Relaxed crystal structures

SiTe (Cmc21), relaxed in r2SCAN+D4:
{"group": "Cmc2_1", "cell": {"a": 3.835, "b": 14.849, "c": 4.068}, "sites": [["Si", "4a", 0, 0.041, 0], ["Te", "4a", 0, 0.351, 0.3993]]}

ScGeTe4 (Cmc21), relaxed in r2SCAN+D4:
{"group": "Cmc2_1", "cell": {"a": 3.925, "b": 16.366, "c": 11.24}, "sites": [["Sc", "4a", 0, 0.1585, 0], ["Ge", "4a", 0, 0.2726, 0.2131], ["Te", "4a", 0, 0.1172, 0.7421], ["Te", "4a", 0, 0.2154, 0.4359], ["Te", "4a", 0, 0.3989, 0.6974], ["Te", "4a", 0, 0.4797, 0.4874]]}

GeSb4Te7 (P-3m1), relaxed in r2SCAN+D4:
{"group": "P-3m1", "cell": {"a": 4.274, "c": 24.194}, "sites": [["Ge", "1a", 0, 0, 0], ["Sb", "2d", "1/3", "2/3", 0.1521], ["Sb", "2d", "1/3", "2/3", 0.418], ["Te", "1b", 0, 0, 0.5], ["Te", "2c", 0, 0, 0.2221], ["Te", "2d", "1/3", "2/3", 0.6523], ["Te", "2d", "1/3", "2/3", 0.9308]]}

Si2Te (Cmcm), relaxed in r2SCAN+D4:
{"group": "Cmcm", "cell": {"a": 3.974, "b": 20.55, "c": 3.827}, "sites": [["Si", "4c", 0, 0.0333, 0.25], ["Si", "4c", 0, 0.5965, 0.25], ["Te", "4c", 0, 0.3234, 0.25]]}

ScGeTe4 (P-1), relaxed in r2SCAN+D4:
{"group": "P-1", "cell": {"a": 9.09, "b": 8.046, "c": 7.437, "alpha": 116.77, "beta": 80.71, "gamma": 69.08}, "sites": [["Sc", "2i", 0.2198, 0.0029, 0.0295], ["Ge", "2i", 0.8706, 0.3883, -0.0106], ["Te", "2i", 0.8539, 0.3013, 0.2919], ["Te", "2i", 0.4113, 0.196, 0.2087], ["Te", "2i", 0.7287, 0.2191, 0.7537], ["Te", "2i", 0.2031, 0.2038, 0.768]]}
